Relaxed surfaces of La2SiO5 (Cmc21)

Miller indices refer to the conventional cell with roughly a = 15.0 Å, b = 5.7 Å, c = 5.4 Å. A slab's termination, or an adsorbate's site, needn't be the most stable one. Unless it was free, the lattice is the bulk crystal's, which may come from another functional.

A (310) slab (12 La, 30 O and 6 Si atoms), relaxed in r2SCAN:
48
Lattice="5.3363 0 0 0 11.4707 0 0 0 27.6732" pbc="T T F"
O 4.002 9.949 8.398
O 0.056 2.546 8.988
O 2.781 2.537 8.995
La 4.09 4.387 8.996
La 4.116 0.717 9.265
O 3.768 7.245 9.313
Si 3.976 8.825 9.506
O 1.207 0.046 10.211
O 0.063 9.031 10.452
O 2.739 9.271 10.622
La 1.445 2.675 10.796
O 0.156 4.743 10.757
O 2.8 4.648 10.866
La 1.534 6.663 10.859
Si 1.303 10.094 10.932
O 3.911 1.558 11.648
O 1.183 10.076 12.531
O 0.167 6.894 12.731
O 2.837 6.901 12.689
La 4.183 4.963 12.778
La 4.191 8.855 13.008
Si 3.803 1.326 13.231
O 2.254 1.856 13.69
O 1.279 4.319 13.8
O 3.947 11.342 13.873
O 4.923 2.334 13.983
Si 1.135 2.864 14.442
La 1.523 6.806 14.665
O 2.835 8.767 14.942
La 1.515 10.698 14.895
O 0.169 8.76 14.984
O 3.851 5.585 15.142
O 1.243 2.633 16.025
Si 3.971 5.567 16.741
La 4.202 8.998 16.814
O 0.132 11.013 16.807
La 4.113 1.515 16.877
O 2.824 10.918 16.916
O 0.071 6.39 17.052
O 2.731 6.63 17.221
O 3.875 4.145 17.462
Si 1.307 6.836 18.167
La 1.448 3.473 18.409
O 1.099 8.416 18.36
O 2.724 1.645 18.685
O 0.113 1.654 18.679
La 1.422 11.274 18.678
O 1.333 5.713 19.275

A (310) slab (20 La, 50 O and 10 Si atoms), relaxed in r2SCAN with the first 32 atoms held:
80
Lattice="5.3363 0 0 0 11.4707 0 0 0 35.285" pbc="T T F"
O 5.034 2.322 14.042
O 1.428 4.332 13.998
Si 1.265 2.83 14.504
La 1.424 6.882 14.719
La 1.424 10.713 14.71
O 0.082 8.804 14.858
O 2.75 8.816 14.868
O 4.096 5.911 15.432
O 1.428 2.47 16.047
O 0.082 11.036 16.611
O 2.75 11.047 16.621
La 4.092 1.499 16.76
La 4.092 9.138 16.769
Si 3.933 5.551 16.975
O 2.366 6.059 17.437
O 4.096 4.049 17.481
O 5.034 6.512 17.848
O 1.428 8.522 17.804
Si 1.265 7.02 18.31
La 1.424 3.433 18.516
La 1.424 11.072 18.525
O 0.082 1.524 18.664
O 2.75 1.535 18.674
O 4.096 10.101 19.238
O 1.428 6.661 19.853
O 0.082 3.756 20.417
O 2.75 3.767 20.427
La 4.092 1.858 20.575
La 4.092 5.69 20.566
Si 3.933 9.741 20.781
O 2.366 10.249 21.243
O 4.096 8.24 21.287
O 4.01 9.896 8.342
O 0.072 2.532 8.986
O 2.793 2.501 9.031
La 4.085 4.366 9.076
La 4.138 0.69 9.214
O 3.831 7.144 9.229
Si 3.992 8.734 9.414
O 1.257 11.435 10.125
O 0.067 8.949 10.367
O 2.734 9.133 10.513
La 1.43 2.61 10.822
Si 1.321 9.995 10.817
O 0.123 4.658 10.892
La 1.484 6.593 10.923
O 2.777 4.612 10.953
O 4.099 1.629 11.618
O 1.23 9.96 12.412
O 0.104 6.836 12.758
O 2.775 6.835 12.77
La 4.128 4.937 12.887
La 4.114 8.837 12.956
Si 3.923 1.348 13.185
O 2.371 1.905 13.606
O 4.038 11.333 13.734
O 1.37 1.238 21.551
O 5.039 10.666 21.679
Si 1.255 11.223 22.1
La 1.446 3.734 22.329
La 1.46 7.635 22.398
O 0.107 5.736 22.515
O 2.772 5.735 22.527
O 3.898 2.611 22.873
O 1.431 10.943 23.667
O 0.108 7.959 24.332
La 4.152 5.979 24.362
O 2.791 7.913 24.393
Si 3.989 2.576 24.468
La 4.098 9.961 24.463
O 0.066 3.438 24.772
O 2.735 3.622 24.918
O 3.925 1.136 25.16
Si 1.324 3.837 25.871
La 1.47 0.411 26.071
O 1.163 5.427 26.056
La 1.417 8.205 26.209
O 2.74 10.04 26.299
O 0.124 10.07 26.254
O 1.341 2.675 26.943
